Relaxed surfaces of CeNiC2 (Amm2)

Miller indices refer to the conventional cell with roughly a = 3.9 Å, b = 4.5 Å, c = 6.1 Å. A slab's termination, or an adsorbate's site, needn't be the most stable one. Unless it was free, the lattice is the bulk crystal's, which may come from another functional.

A (111) slab (12 C, 6 Ce and 6 Ni atoms, net moment 1.6 μB), relaxed in RPBE with the first 14 atoms held:
24
Lattice="5.4225 0 0 -1.4686 7.4539 0 0 0 22.1232" pbc="T T F"
Ni 1.637 1.318 6.865
Ce 4.479 2.611 6.864
Ni 0.902 5.046 6.863
Ce 3.744 6.338 6.864
C 1.672 3.272 7.055
C 0.939 6.999 7.054
C 3.327 0.434 7.642
C 2.592 4.16 7.644
Ni 4.543 0.686 9.196
Ni 3.809 4.413 9.196
Ce 1.82 2.102 9.474
Ce 1.086 5.829 9.474
C 4.573 2.598 9.619
C 3.839 6.325 9.619
C -0.298 3.556 10.457
C -1.033 7.284 10.455
Ni 1.85 0.17 11.769
Ni 1.115 3.897 11.77
Ce 4.597 1.498 12.139
Ce 3.862 5.223 12.137
C 1.923 2.057 12.216
C 1.186 5.784 12.22
C 2.656 3.082 12.655
C 1.923 6.808 12.653

A (111) slab (12 C, 6 Ce and 6 Ni atoms, net moment 1.6 μB), relaxed in RPBE with the first 10 atoms held:
24
Lattice="5.4225 0 0 -1.4686 7.4539 0 0 0 22.1232" pbc="T T F"
C 2.669 3.088 6.973
C 1.935 6.814 6.973
C 1.936 2.062 7.41
C 1.2 5.789 7.405
Ce 4.609 1.506 7.492
Ce 3.875 5.232 7.494
Ni 1.861 0.174 7.855
Ni 1.126 3.902 7.854
C -0.262 3.567 9.196
C -0.997 7.294 9.196
C 4.626 2.601 10.043
C 3.891 6.328 10.042
Ce 1.839 2.143 10.164
Ce 1.107 5.868 10.162
Ni 4.548 0.684 10.41
Ni 3.814 4.411 10.41
C 3.355 0.442 11.987
C 2.62 4.169 11.986
C 1.699 3.281 12.579
C 0.966 7.008 12.578
Ni 1.668 1.327 12.768
Ce 4.511 2.615 12.754
Ni 0.933 5.054 12.769
Ce 3.776 6.343 12.754

A (111) slab with H added as an adsorbate (12 C, 6 Ce, 1 H and 6 Ni atoms, net moment 1.8 μB), relaxed in RPBE with the first 10 atoms held:
25
Lattice="5.4225 0 0 -1.4686 7.4539 0 0 0 22.1232" pbc="T T F"
C 2.669 3.088 6.973
C 1.935 6.814 6.973
C 1.936 2.062 7.41
C 1.2 5.789 7.405
Ce 4.609 1.506 7.492
Ce 3.875 5.232 7.494
Ni 1.861 0.174 7.855
Ni 1.126 3.902 7.854
C -0.262 3.567 9.196
C -0.997 7.294 9.196
Ce 1.845 2.124 10.145
C 4.643 2.602 10.055
C 3.907 6.332 10.058
Ce 1.118 5.878 10.161
Ni 4.554 0.683 10.406
Ni 3.802 4.416 10.416
C 2.556 4.153 11.923
C 3.391 0.413 11.992
C 1.795 3.194 12.58
C 1.024 6.955 12.582
Ce 4.528 2.609 12.746
Ni 1.73 1.28 12.772
Ce 3.834 6.349 12.763
Ni 1.04 4.969 12.929
H -0.197 4.719 13.931

A (111) slab with H added as an adsorbate (12 C, 6 Ce, 1 H and 6 Ni atoms, net moment 0.5 μB), relaxed in RPBE with the first 14 atoms held:
25
Lattice="5.4225 0 0 -1.4686 7.4539 0 0 0 22.1232" pbc="T T F"
Ni 1.637 1.318 6.865
Ce 4.479 2.611 6.864
Ni 0.902 5.046 6.863
Ce 3.744 6.338 6.864
C 1.672 3.272 7.055
C 0.939 6.999 7.054
C 3.327 0.434 7.642
C 2.592 4.16 7.644
Ni 4.543 0.686 9.196
Ni 3.809 4.413 9.196
Ce 1.82 2.102 9.474
Ce 1.086 5.829 9.474
C 4.573 2.598 9.619
C 3.839 6.325 9.619
C -0.201 3.591 10.332
C -0.99 7.29 10.413
Ni 1.816 0.148 11.789
Ni 0.955 3.89 11.936
Ce 3.821 5.206 12.131
Ce 4.594 1.526 12.178
C 1.936 2.007 12.174
C 1.203 5.802 12.177
C 2.67 3.069 12.44
C 1.906 6.821 12.665
H -0.15 3.608 13.152

A (111) slab with N added as an adsorbate (12 C, 6 Ce, 1 N and 6 Ni atoms, net moment 2.2 μB), relaxed in RPBE with the first 14 atoms held:
25
Lattice="5.4225 0 0 -1.4686 7.4539 0 0 0 22.1232" pbc="T T F"
Ni 1.637 1.318 6.865
Ce 4.479 2.611 6.864
Ni 0.902 5.046 6.863
Ce 3.744 6.338 6.864
C 1.672 3.272 7.055
C 0.939 6.999 7.054
C 3.327 0.434 7.642
C 2.592 4.16 7.644
Ni 4.543 0.686 9.196
Ni 3.809 4.413 9.196
Ce 1.82 2.102 9.474
Ce 1.086 5.829 9.474
C 4.573 2.598 9.619
C 3.839 6.325 9.619
C -0.278 3.573 10.428
C -1.016 7.288 10.429
Ni 1.835 0.14 11.768
Ni 1.159 3.91 11.759
C 1.872 2.082 12.118
Ce 4.573 1.561 12.191
Ce 3.897 5.256 12.221
C 1.231 5.786 12.195
C 1.929 6.828 12.646
C 2.542 3.003 12.866
N 3.628 3.337 13.512

A (111) slab with N added as an adsorbate (12 C, 6 Ce, 1 N and 6 Ni atoms, net moment 4.1 μB), relaxed in RPBE with the first 10 atoms held:
25
Lattice="5.4225 0 0 -1.4686 7.4539 0 0 0 22.1232" pbc="T T F"
C 2.669 3.088 6.973
C 1.935 6.814 6.973
C 1.936 2.062 7.41
C 1.2 5.789 7.405
Ce 4.609 1.506 7.492
Ce 3.875 5.232 7.494
Ni 1.861 0.174 7.855
Ni 1.126 3.902 7.854
C -0.262 3.567 9.196
C -0.997 7.294 9.196
C 4.615 2.607 10.023
C 3.891 6.333 10.037
Ce 1.873 2.113 10.141
Ce 1.135 5.851 10.16
Ni 3.824 4.426 10.44
Ni 4.587 0.698 10.461
C 3.25 0.387 11.829
C 2.47 4.137 11.835
C 1.78 3.186 12.551
C 1.064 6.948 12.597
Ni 1.776 1.293 12.821
Ce 4.524 2.731 12.933
Ni 1.047 5 12.91
Ce 3.838 6.294 12.927
N -0.621 4.635 13.799
